Relaxed point defects in Y2Ti3O8Cl2 (Pbcn)

Each is one defect in a periodic cell, named by the atoms that it adds and removes. Nearby atoms may have rearranged, and its site needn't be the most stable one. Unless it was free, the lattice is the bulk crystal's, which may come from another functional.

Y in place of one Cl atom (Cl15O64Ti24Y17, charge +3, atomic moments summing to 0.9 μB), loosely relaxed in r2SCAN:
120
Lattice="0 0 -9.8684 0 -11.2032 0 -14.9211 0 0" pbc="T T T"
Cl -8.71 -6.734 -9.751
Y -9.937 -4.145 -9.748
O -1.1 -6.095 -9.595
O -1.174 -3.407 -9.557
O -6.357 -0.553 -9.565
O -6.263 -9.076 -9.516
Ti -12.529 -6.494 -9.263
Ti -9.836 -0.939 -9.214
O -4.023 -10.88 -9.064
O -3.462 -5.207 -8.997
Cl -13.776 -0.168 -8.805
O -3.375 -7.855 -8.734
Ti -14.896 -4.471 -8.674
O -4.143 -2.34 -8.704
Ti -7.445 -10.129 -8.604
O -10.727 -2.37 -8.601
O -11.754 -7.966 -8.48
O -11.381 -5.27 -8.294
O -10.966 -10.866 -8.191
Ti -2.375 -6.509 -8.076
Ti -5.089 -0.973 -8.069
O -13.625 -3.439 -7.794
Y -2.865 -9.684 -7.666
O -8.691 -9.091 -7.733
O -13.774 -6.097 -7.747
O -8.592 -0.562 -7.688
Y -4.939 -4.136 -7.551
Cl -6.189 -6.697 -7.526
Cl -1.376 -0.941 -7.502
O -1.086 -7.908 -7.278
Y -9.987 -7.151 -7.285
Cl -8.721 -4.541 -7.298
Y -12.163 -1.618 -7.18
O -6.363 -10.725 -7.092
O -1.112 -5.074 -7.133
O -6.249 -2.198 -7.085
Y -14.508 -9.403 -6.915
Ti -12.494 -4.74 -6.8
Ti -9.831 -10.333 -6.739
O -4.009 -0.374 -6.562
O -3.446 -6.035 -6.537
O -4.265 -8.874 -6.236
Ti -0.008 -6.551 -6.164
O -3.314 -3.308 -6.246
Ti -7.441 -1.145 -6.18
O -10.749 -8.93 -6.084
O -11.577 -3.376 -6.059
O -11.436 -6.069 -5.844
O -10.913 -0.419 -5.709
Ti -5.089 -10.319 -5.56
Ti -2.408 -4.698 -5.587
O -13.607 -8.019 -5.489
O -13.767 -5.096 -5.256
O -8.639 -2.217 -5.263
Cl -13.819 -0.447 -5.335
O -8.565 -10.749 -5.225
Cl -1.454 -9.897 -5.148
Y -4.972 -7.095 -5.069
Cl -6.196 -4.51 -5.055
Y -2.594 -1.534 -5.086
Cl -8.711 -6.757 -4.859
Y -9.92 -4.181 -4.813
O -6.251 -9.068 -4.574
O -1.125 -6.139 -4.641
O -1.197 -3.452 -4.628
O -6.32 -0.545 -4.636
Y -12.068 -9.694 -4.522
Ti -12.542 -6.549 -4.358
Ti -9.765 -1.011 -4.266
O -3.943 -10.851 -4.093
O -3.501 -5.218 -4.083
O -4.152 -2.341 -3.768
Ti -7.43 -10.151 -3.727
O -3.348 -7.899 -3.749
Ti -14.912 -4.477 -3.694
O -10.747 -2.386 -3.655
O -11.611 -7.872 -3.522
O -11.411 -5.259 -3.396
O -10.887 -10.957 -3.225
Ti -2.424 -6.505 -3.114
Ti -5.046 -0.942 -3.114
O -13.654 -3.418 -2.865
O -8.66 -9.105 -2.85
O -13.794 -6.116 -2.818
Cl -1.257 -1.032 -2.677
O -8.544 -0.578 -2.748
Y -2.608 -9.671 -2.575
Cl -6.229 -6.712 -2.588
Y -4.936 -4.128 -2.61
Y -9.888 -7.088 -2.358
Cl -8.709 -4.506 -2.366
Cl -13.617 -10.322 -2.26
Y -12.238 -1.585 -2.308
O -6.339 -10.734 -2.168
O -1.218 -7.753 -2.154
O -1.112 -5.077 -2.183
O -6.213 -2.193 -2.132
Ti -12.481 -4.745 -1.883
Ti -9.717 -10.34 -1.8
O -3.51 -5.963 -1.602
O -3.952 -0.362 -1.63
O -4.215 -8.885 -1.301
Ti -0.003 -6.709 -1.263
O -3.297 -3.287 -1.313
O -10.58 -8.874 -1.202
Ti -7.424 -1.18 -1.218
O -11.625 -3.324 -1.149
O -11.397 -6.014 -0.9
O -10.997 -0.368 -0.794
Ti -5.124 -10.295 -0.687
Ti -2.391 -4.683 -0.656
O -13.687 -7.776 -0.378
O -8.578 -10.741 -0.283
O -13.765 -5.107 -0.34
O -8.685 -2.187 -0.341
Y -4.994 -7.081 -0.156
Y -2.58 -1.505 -0.188
Cl -1.356 -10.042 -0.124
Cl -6.197 -4.497 -0.116
Y -12.158 -9.601 -0.018

Y in place of one Ti atom (Cl16O64Ti23Y17, charge -1), loosely relaxed in r2SCAN:
120
Lattice="0 0 -9.8684 0 -11.2032 0 -14.9211 0 0" pbc="T T T"
O -1.438 -3.274 -9.852
Cl -8.714 -6.731 -9.753
Y -12.392 -9.681 -9.713
Y -9.99 -4.109 -9.731
Cl -13.647 -1.205 -9.727
O -1.184 -6.075 -9.617
O -6.34 -0.509 -9.573
O -6.252 -9.044 -9.542
Ti -12.529 -6.483 -9.202
Ti -9.854 -0.906 -9.224
O -3.969 -10.816 -9.016
O -3.534 -5.209 -9.017
O -3.305 -7.908 -8.694
O -4.192 -2.317 -8.703
Ti -7.461 -10.094 -8.636
O -11.618 -7.909 -8.578
Y -14.919 -4.21 -8.636
O -10.726 -2.318 -8.569
O -10.951 -10.818 -8.257
O -11.386 -5.211 -8.256
Ti -2.394 -6.483 -8.069
Ti -5.066 -0.905 -8.05
O -8.669 -9.045 -7.727
O -13.736 -6.076 -7.656
O -8.581 -0.509 -7.701
Y -2.528 -9.68 -7.561
Cl -6.205 -6.728 -7.519
Y -4.931 -4.108 -7.544
Cl -1.275 -1.203 -7.547
O -13.483 -3.274 -7.419
Cl -13.659 -10.145 -7.285
Y -10.009 -7.098 -7.267
Cl -8.685 -4.521 -7.301
Y -12.277 -1.488 -7.181
O -6.329 -10.677 -7.107
O -1.191 -7.753 -7.104
O -6.248 -2.145 -7.06
O -1.195 -5.141 -7.008
Ti -9.851 -10.276 -6.745
Ti -12.431 -4.626 -6.689
O -3.553 -5.986 -6.555
O -3.948 -0.379 -6.552
O -4.141 -8.894 -6.239
Ti -14.911 -6.683 -6.194
O -3.328 -3.31 -6.23
Ti -7.458 -1.088 -6.172
O -10.778 -8.887 -6.11
O -11.399 -3.298 -6.036
O -11.365 -6.011 -5.772
O -10.933 -0.353 -5.763
Ti -5.047 -10.291 -5.587
Ti -2.434 -4.727 -5.557
O -13.695 -7.756 -5.28
O -8.644 -2.145 -5.252
O -8.575 -10.673 -5.232
O -13.758 -5.084 -5.209
Cl -1.265 -10.129 -5.09
Y -4.913 -7.113 -5.077
Cl -6.255 -4.518 -5.081
Y -2.551 -1.535 -5.088
Y -12.39 -9.695 -4.781
Cl -8.697 -6.744 -4.824
Y -9.882 -4.131 -4.758
Cl -13.62 -1.085 -4.775
O -6.234 -9.05 -4.606
O -1.131 -6.129 -4.618
O -1.236 -3.465 -4.594
O -6.334 -0.501 -4.641
Ti -12.509 -6.526 -4.304
Ti -9.842 -0.92 -4.262
O -3.952 -10.832 -4.086
O -3.568 -5.271 -4.078
O -3.306 -7.94 -3.774
O -4.205 -2.324 -3.808
Ti -7.461 -10.083 -3.702
Ti -14.919 -4.512 -3.701
O -11.618 -7.941 -3.629
O -10.713 -2.325 -3.595
O -10.968 -10.834 -3.319
O -11.353 -5.272 -3.328
Ti -2.411 -6.527 -3.102
Ti -5.078 -0.919 -3.143
O -8.686 -9.05 -2.794
O -13.79 -6.127 -2.789
O -13.685 -3.463 -2.808
O -8.586 -0.501 -2.765
Y -2.531 -9.693 -2.625
Cl -6.222 -6.741 -2.582
Y -5.037 -4.129 -2.647
Cl -1.299 -1.082 -2.627
Cl -13.654 -10.132 -2.317
Y -10.008 -7.113 -2.327
Cl -8.667 -4.521 -2.326
Y -12.369 -1.536 -2.316
O -6.346 -10.672 -2.173
O -1.161 -5.085 -2.197
O -6.277 -2.145 -2.157
O -1.224 -7.755 -2.129
Ti -9.874 -10.292 -1.817
Ti -12.485 -4.729 -1.846
O -3.555 -6.01 -1.633
O -3.988 -0.351 -1.642
O -3.52 -3.297 -1.37
O -4.144 -8.886 -1.295
O -10.781 -8.894 -1.167
Ti -0.011 -6.682 -1.209
O -11.591 -3.31 -1.177
Ti -7.461 -1.088 -1.234
O -11.367 -5.987 -0.85
O -10.973 -0.379 -0.853
Ti -5.071 -10.275 -0.658
Ti -2.49 -4.626 -0.716
O -13.726 -5.141 -0.398
O -8.592 -10.678 -0.298
O -13.728 -7.753 -0.304
O -8.673 -2.144 -0.349
Y -2.643 -1.488 -0.225
Cl -1.26 -10.143 -0.122
Y -4.912 -7.096 -0.137
Cl -6.235 -4.519 -0.104

Ti in place of one O atom (Cl16O63Ti25Y16, charge +2), loosely relaxed in r2SCAN:
120
Lattice="0 0 -9.8684 0 -11.2032 0 -14.9211 0 0" pbc="T T T"
Cl -8.605 -6.718 -9.862
Y -12.356 -9.742 -9.817
Y -9.945 -4.074 -9.751
Cl -13.618 -1.126 -9.689
O -6.256 -9.038 -9.517
O -1.101 -6.09 -9.535
O -1.191 -3.427 -9.51
O -6.349 -0.493 -9.549
Ti -12.481 -6.414 -9.341
Ti -9.86 -0.902 -9.216
O -3.96 -10.812 -8.996
O -3.507 -5.19 -8.982
O -3.351 -7.89 -8.696
Ti -0.045 -4.503 -8.655
O -4.146 -2.296 -8.672
Ti -7.439 -10.1 -8.631
O -11.528 -7.939 -8.583
O -10.744 -2.334 -8.567
O -11.029 -10.854 -8.238
O -11.323 -5.328 -8.186
Ti -2.447 -6.501 -8.034
Ti -5.044 -0.891 -8.037
O -8.691 -9.047 -7.715
O -13.721 -6.295 -7.685
O -13.664 -3.545 -7.704
O -8.641 -0.47 -7.677
Y -2.545 -9.683 -7.534
Y -9.693 -7.079 -7.473
Cl -6.236 -6.71 -7.491
Y -4.943 -4.076 -7.518
Cl -1.255 -1.083 -7.501
Cl -13.772 -9.98 -7.375
Cl -8.663 -4.452 -7.336
Y -12.321 -1.599 -7.228
O -6.347 -10.665 -7.09
O -1.277 -7.758 -7.072
O -1.115 -5.086 -7.09
O -6.259 -2.117 -7.054
Ti -12.689 -7.854 -6.992
Ti -9.924 -10.257 -6.767
Ti -12.531 -4.745 -6.735
O -3.528 -5.954 -6.521
O -3.958 -0.353 -6.522
O -4.151 -8.865 -6.213
O -11.019 -8.827 -6.247
Ti -0.073 -6.686 -6.189
O -3.315 -3.274 -6.201
Ti -7.442 -1.04 -6.178
O -11.503 -3.458 -6.066
O -10.995 -0.352 -5.766
Ti -5.046 -10.265 -5.564
Ti -2.423 -4.68 -5.552
O -8.661 -2.084 -5.258
O -8.64 -10.611 -5.226
O -13.683 -7.863 -5.212
O -13.773 -5.143 -5.221
Y -4.932 -7.082 -5.051
Y -2.522 -1.483 -5.059
Cl -1.256 -10.088 -5.031
Cl -6.243 -4.476 -5.03
Cl -8.898 -6.66 -4.934
Cl -13.657 -1.121 -4.84
Y -9.797 -3.978 -4.747
Y -12.386 -9.791 -4.629
O -6.249 -9.017 -4.595
O -1.143 -6.082 -4.564
O -1.208 -3.438 -4.586
O -6.351 -0.468 -4.627
Ti -9.845 -0.859 -4.27
Ti -12.602 -6.573 -4.199
O -3.956 -10.803 -4.056
O -3.528 -5.208 -4.049
O -4.157 -2.29 -3.75
Ti -7.451 -10.072 -3.71
O -3.31 -7.898 -3.743
Ti -0.026 -4.51 -3.705
O -11.578 -7.956 -3.638
O -10.738 -2.284 -3.635
O -11.399 -5.249 -3.488
O -10.969 -10.828 -3.278
Ti -2.409 -6.497 -3.094
Ti -5.055 -0.885 -3.107
O -8.673 -9.022 -2.804
O -13.668 -3.467 -2.824
O -8.582 -0.48 -2.76
O -13.793 -6.138 -2.734
Y -2.53 -9.685 -2.593
Cl -6.216 -6.684 -2.596
Y -4.944 -4.073 -2.596
Cl -1.268 -1.105 -2.569
Y -9.96 -7.105 -2.389
Cl -13.71 -10.15 -2.311
Cl -8.687 -4.497 -2.344
Y -12.377 -1.524 -2.314
O -6.339 -10.672 -2.153
O -1.22 -7.745 -2.101
O -1.119 -5.076 -2.129
O -6.251 -2.133 -2.128
Ti -12.473 -4.672 -1.9
Ti -9.813 -10.266 -1.795
O -3.524 -5.953 -1.577
O -3.957 -0.36 -1.591
O -4.165 -8.869 -1.287
O -3.304 -3.267 -1.277
O -10.753 -8.865 -1.181
Ti -0.013 -6.708 -1.206
O -11.571 -3.289 -1.206
Ti -7.444 -1.083 -1.232
O -11.313 -5.928 -0.921
O -10.97 -0.344 -0.847
Ti -5.056 -10.275 -0.647
Ti -2.427 -4.682 -0.647
O -8.6 -10.669 -0.278
O -13.667 -7.741 -0.318
O -13.737 -5.078 -0.318
O -8.691 -2.125 -0.343
Cl -1.274 -10.095 -0.109
Y -4.968 -7.085 -0.136
Cl -6.19 -4.467 -0.101
Y -2.529 -1.473 -0.125

Ti in place of one O atom (Cl16O63Ti25Y16, charge +4), loosely relaxed in r2SCAN:
120
Lattice="0 0 -9.8684 0 -11.2032 0 -14.9211 0 0" pbc="T T T"
Y -12.383 -9.777 -9.822
Y -9.892 -4.041 -9.758
Cl -13.62 -1.147 -9.681
O -6.261 -9.025 -9.517
Ti -12.422 -6.402 -9.455
O -1.08 -6.082 -9.532
O -1.186 -3.416 -9.516
O -6.355 -0.473 -9.542
Ti -9.862 -0.896 -9.209
O -3.954 -10.805 -8.999
O -3.492 -5.171 -8.973
O -3.339 -7.882 -8.692
Ti -0.052 -4.495 -8.682
O -4.153 -2.287 -8.678
Ti -7.432 -10.088 -8.631
O -11.59 -7.908 -8.564
O -10.738 -2.333 -8.564
O -11.023 -10.846 -8.23
O -11.326 -5.332 -8.244
Ti -2.457 -6.491 -8.046
Ti -5.041 -0.88 -8.041
O -8.718 -9.043 -7.719
O -13.65 -3.589 -7.714
O -8.653 -0.454 -7.66
O -13.647 -6.413 -7.624
Y -2.546 -9.697 -7.528
Y -9.628 -7.046 -7.477
Cl -6.247 -6.708 -7.494
Y -4.975 -4.057 -7.532
Cl -1.251 -1.086 -7.494
Cl -13.731 -10.02 -7.329
Cl -8.651 -4.446 -7.343
Y -12.32 -1.615 -7.222
O -6.353 -10.655 -7.087
O -1.055 -5.115 -7.073
O -6.26 -2.109 -7.057
Ti -12.597 -7.895 -6.951
O -1.264 -7.74 -7.026
Ti -9.894 -10.29 -6.763
Ti -12.526 -4.773 -6.76
O -3.514 -5.947 -6.518
O -3.954 -0.338 -6.526
O -4.149 -8.853 -6.212
O -11.024 -8.824 -6.234
O -3.333 -3.258 -6.207
Ti -7.426 -1.033 -6.169
Ti -0.187 -6.632 -6.098
O -11.498 -3.498 -6.082
O -11.002 -0.328 -5.75
Ti -5.043 -10.253 -5.566
Ti -2.478 -4.649 -5.538
O -13.699 -7.833 -5.354
O -8.663 -2.075 -5.261
O -8.645 -10.606 -5.221
O -13.774 -5.157 -5.227
Y -4.957 -7.082 -5.056
Y -2.523 -1.452 -5.057
Cl -1.241 -10.074 -5.02
Cl -6.247 -4.476 -5.034
Cl -8.898 -6.663 -4.942
Y -9.77 -3.969 -4.764
Cl -13.657 -1.168 -4.824
Y -12.391 -9.887 -4.603
O -6.253 -9.011 -4.594
O -1.148 -6.121 -4.575
O -1.208 -3.459 -4.59
O -6.354 -0.459 -4.623
Ti -12.606 -6.562 -4.192
Ti -9.829 -0.869 -4.249
O -3.95 -10.801 -4.061
O -3.523 -5.192 -4.035
O -4.159 -2.284 -3.753
Ti -7.442 -10.069 -3.705
O -11.64 -7.974 -3.653
O -3.332 -7.892 -3.73
Ti -0.029 -4.496 -3.69
O -10.738 -2.293 -3.643
O -11.419 -5.25 -3.521
O -10.982 -10.849 -3.256
Ti -2.461 -6.505 -3.053
Ti -5.05 -0.879 -3.109
O -8.689 -9.03 -2.803
O -13.678 -3.459 -2.803
O -8.586 -0.481 -2.751
O -13.8 -6.13 -2.747
Y -2.531 -9.701 -2.589
Cl -6.218 -6.677 -2.595
Y -4.978 -4.052 -2.595
Cl -1.273 -1.115 -2.567
Y -9.941 -7.149 -2.43
Cl -8.7 -4.517 -2.354
Cl -13.736 -10.164 -2.309
Y -12.363 -1.509 -2.3
O -6.342 -10.664 -2.152
O -1.224 -7.743 -2.105
O -1.116 -5.08 -2.135
O -6.249 -2.125 -2.123
Ti -12.466 -4.64 -1.944
Ti -9.813 -10.268 -1.773
O -3.528 -5.956 -1.56
O -3.953 -0.346 -1.594
O -4.162 -8.861 -1.28
O -3.313 -3.261 -1.276
O -10.769 -8.868 -1.171
Ti -0.026 -6.719 -1.214
O -11.549 -3.306 -1.219
Ti -7.437 -1.074 -1.227
O -11.322 -5.966 -0.977
O -10.979 -0.345 -0.833
Ti -5.052 -10.267 -0.65
Ti -2.436 -4.659 -0.647
O -13.63 -7.726 -0.366
O -8.605 -10.661 -0.271
O -13.693 -5.086 -0.28
O -8.685 -2.116 -0.335
Cl -1.253 -10.076 -0.094
Y -4.991 -7.093 -0.134
Cl -6.203 -4.472 -0.103
Y -2.531 -1.447 -0.122
Cl -8.62 -6.714 -0.016

Ti in place of one O atom (Cl16O63Ti25Y16, charge +6), loosely relaxed in r2SCAN:
120
Lattice="0 0 -9.8684 0 -11.2032 0 -14.9211 0 0" pbc="T T T"
Cl -13.649 -1.121 -9.729
O -6.334 -0.496 -9.59
O -6.241 -9.048 -9.549
Ti -12.583 -6.487 -9.464
O -1.075 -6.105 -9.515
O -1.208 -3.431 -9.511
Ti -9.866 -0.908 -9.277
O -3.934 -10.825 -9.037
O -3.515 -5.188 -8.978
Ti -7.378 -10.166 -8.706
O -3.357 -7.887 -8.699
Ti -0.064 -4.483 -8.671
O -10.743 -2.361 -8.679
O -4.112 -2.296 -8.69
O -11.298 -7.406 -8.418
O -11.023 -10.853 -8.278
Ti -5.017 -0.896 -8.066
Ti -2.487 -6.506 -8.044
O -8.651 -9.149 -7.746
O -13.51 -6.205 -7.664
O -13.68 -3.509 -7.715
O -8.669 -0.524 -7.694
Y -2.543 -9.719 -7.555
Cl -6.327 -6.739 -7.501
Y -4.952 -4.045 -7.543
Cl -1.192 -1.033 -7.519
Cl -13.613 -9.652 -7.45
Y -9.184 -7.139 -7.401
Cl -8.965 -4.46 -7.437
Y -12.322 -1.555 -7.318
O -6.345 -10.708 -7.125
O -6.252 -2.142 -7.097
O -1.262 -7.744 -7.032
O -1.034 -5.134 -7.048
Ti -9.844 -10.388 -6.813
Ti -12.231 -7.629 -6.802
O -3.932 -0.344 -6.564
O -3.533 -5.95 -6.528
Ti -12.779 -4.601 -6.49
O -4.164 -8.862 -6.25
O -10.931 -8.811 -6.219
O -3.285 -3.263 -6.238
Ti -7.417 -1.091 -6.183
Ti -0.21 -6.674 -6.089
O -11.596 -3.347 -6.112
O -11.552 -6.104 -5.939
O -11.012 -0.314 -5.794
Ti -5.048 -10.269 -5.613
Ti -2.469 -4.658 -5.547
O -13.596 -7.702 -5.376
O -8.636 -10.645 -5.265
O -8.691 -2.123 -5.299
Y -4.979 -7.102 -5.075
O -13.851 -5.036 -5.082
Cl -6.236 -4.486 -5.103
Y -2.494 -1.445 -5.089
Cl -1.208 -10.034 -5.05
Cl -13.683 -1.114 -4.913
Cl -8.776 -6.666 -4.839
Y -9.887 -4.007 -4.81
Y -12.396 -9.875 -4.657
O -6.352 -0.485 -4.655
O -6.266 -9.028 -4.638
O -1.15 -6.149 -4.571
O -1.244 -3.457 -4.543
Ti -9.83 -0.886 -4.281
O -3.938 -10.81 -4.111
Ti -12.581 -6.52 -4.076
O -3.53 -5.203 -4.047
O -3.349 -7.908 -3.75
O -4.139 -2.297 -3.792
Ti -7.446 -10.076 -3.737
O -10.776 -2.292 -3.694
O -11.653 -7.942 -3.589
Ti -0.089 -4.433 -3.576
O -11.411 -5.228 -3.36
O -10.981 -10.828 -3.308
Ti -5.025 -0.89 -3.165
Ti -2.51 -6.516 -3.079
O -8.704 -9.028 -2.831
O -8.593 -0.477 -2.798
O -13.794 -6.123 -2.682
O -13.714 -3.422 -2.727
Y -2.523 -9.732 -2.627
Cl -6.202 -6.68 -2.618
Y -5 -4.05 -2.627
Cl -1.246 -1.109 -2.591
Cl -8.612 -4.47 -2.48
Cl -13.742 -10.13 -2.364
Y -9.926 -7.135 -2.359
Y -12.394 -1.477 -2.374
O -6.336 -10.664 -2.194
O -6.236 -2.124 -2.173
O -1.233 -7.757 -2.118
O -1.125 -5.116 -2.086
Ti -9.818 -10.251 -1.811
Ti -12.471 -4.58 -1.827
O -3.539 -5.966 -1.566
O -3.931 -0.347 -1.641
O -4.141 -8.865 -1.308
O -3.326 -3.265 -1.296
O -11.506 -3.223 -1.263
Ti -7.4 -1.041 -1.307
Ti -0.118 -6.704 -1.236
O -10.766 -8.859 -1.13
O -10.995 -0.338 -0.888
O -11.297 -5.811 -0.76
Ti -5.017 -10.28 -0.689
Ti -2.487 -4.654 -0.628
O -13.582 -7.75 -0.377
O -8.657 -2.079 -0.409
O -8.603 -10.668 -0.318
Y -5.006 -7.111 -0.173
O -13.709 -5.044 -0.243
Cl -1.242 -10.05 -0.123
Cl -8.537 -6.701 -0.069
Cl -6.229 -4.439 -0.095
Y -9.717 -3.959 -0.125
Y -2.51 -1.433 -0.148
Y -12.396 -9.857 -0.01

Ti in place of one O atom (Cl16O63Ti25Y16, charge -2), loosely relaxed in r2SCAN:
120
Lattice="0 0 -9.8684 0 -11.2032 0 -14.9211 0 0" pbc="T T T"
Cl -1.188 -9.756 -9.847
Y -12.294 -9.699 -9.775
Cl -8.676 -6.719 -9.798
Y -9.98 -4.091 -9.807
Cl -13.67 -1.047 -9.745
O -6.239 -9.062 -9.513
O -1.159 -6.287 -9.511
O -1.24 -3.509 -9.492
O -6.322 -0.519 -9.55
Ti -12.376 -6.473 -9.402
Ti -9.862 -0.909 -9.236
O -3.926 -10.834 -8.987
O -3.6 -5.219 -8.945
Ti -7.458 -10.111 -8.631
O -11.535 -7.91 -8.63
O -3.413 -7.914 -8.631
Ti -14.864 -7.649 -8.622
O -10.76 -2.329 -8.618
O -4.151 -2.323 -8.65
Ti -14.784 -4.882 -8.54
O -10.998 -10.854 -8.267
O -11.373 -5.244 -8.323
Ti -2.501 -6.488 -7.984
Ti -5.05 -0.909 -8.032
O -8.685 -9.067 -7.75
O -13.647 -3.516 -7.739
O -8.594 -0.522 -7.716
Y -2.616 -9.703 -7.487
Cl -6.25 -6.711 -7.474
Y -4.947 -4.101 -7.475
Cl -1.252 -1.043 -7.518
Cl -13.739 -9.772 -7.431
Y -9.986 -7.107 -7.314
Cl -8.715 -4.475 -7.335
Y -12.407 -1.636 -7.295
O -6.336 -10.689 -7.084
O -6.243 -2.141 -7.055
O -1.275 -7.817 -7.016
O -1.222 -5.11 -7.04
Ti -9.878 -10.311 -6.769
Ti -12.516 -4.739 -6.816
O -3.95 -0.355 -6.509
O -3.605 -5.945 -6.448
O -4.194 -8.873 -6.174
O -3.338 -3.26 -6.173
Ti -7.463 -1.094 -6.164
O -10.774 -8.897 -6.135
O -11.587 -3.299 -6.133
Ti -0.049 -6.684 -6.023
O -11.394 -6.035 -5.87
O -10.975 -0.391 -5.822
Ti -5.078 -10.294 -5.544
Ti -2.412 -4.698 -5.549
O -13.809 -5.137 -5.298
O -8.683 -2.148 -5.281
O -8.592 -10.695 -5.247
O -13.68 -7.787 -5.219
Cl -1.291 -10.099 -5.029
Y -4.985 -7.074 -5.017
Cl -6.231 -4.452 -4.993
Y -2.515 -1.518 -5.049
Cl -8.683 -6.711 -4.869
Y -9.995 -4.093 -4.854
Cl -13.675 -1.003 -4.905
Y -12.379 -9.648 -4.8
O -6.259 -9.054 -4.571
O -1.214 -6.038 -4.552
O -1.218 -3.404 -4.588
O -6.33 -0.523 -4.617
Ti -12.482 -6.503 -4.324
Ti -9.877 -0.907 -4.313
O -3.958 -10.81 -4.037
O -3.581 -5.205 -4.008
Ti -7.453 -10.136 -3.699
O -11.544 -7.904 -3.658
O -3.375 -7.895 -3.734
Ti -0.005 -4.495 -3.711
O -10.79 -2.303 -3.67
O -4.107 -2.305 -3.701
O -10.959 -10.812 -3.356
O -11.394 -5.184 -3.446
Ti -5.031 -0.909 -3.076
Ti -2.485 -6.47 -3.043
O -13.745 -6.081 -2.853
O -13.684 -3.403 -2.894
O -8.653 -9.055 -2.824
O -8.583 -0.52 -2.776
Y -2.542 -9.638 -2.599
Cl -6.245 -6.714 -2.536
Y -4.889 -4.1 -2.517
Cl -1.241 -1.019 -2.497
Cl -13.628 -10.09 -2.361
Y -9.906 -7.092 -2.406
Cl -8.701 -4.461 -2.407
Y -12.408 -1.509 -2.355
O -1.241 -7.758 -2.204
O -1.124 -5.074 -2.166
O -6.323 -10.695 -2.148
O -6.229 -2.149 -2.115
Ti -9.836 -10.294 -1.851
Ti -12.523 -4.684 -1.865
O -3.94 -0.388 -1.566
O -3.54 -6.002 -1.543
O -4.148 -8.886 -1.259
Ti -0.036 -6.655 -1.313
O -10.712 -8.865 -1.222
O -3.29 -3.331 -1.232
O -11.627 -3.247 -1.2
Ti -7.446 -1.094 -1.234
O -11.265 -5.88 -1.009
O -10.967 -0.35 -0.885
Ti -5.036 -10.302 -0.621
Ti -2.293 -4.718 -0.505
O -13.592 -7.809 -0.354
O -13.779 -5.082 -0.438
O -8.685 -2.144 -0.36
O -8.584 -10.691 -0.309
Y -4.957 -7.084 -0.097
Cl -6.236 -4.46 -0.073
Y -2.484 -1.644 -0.097
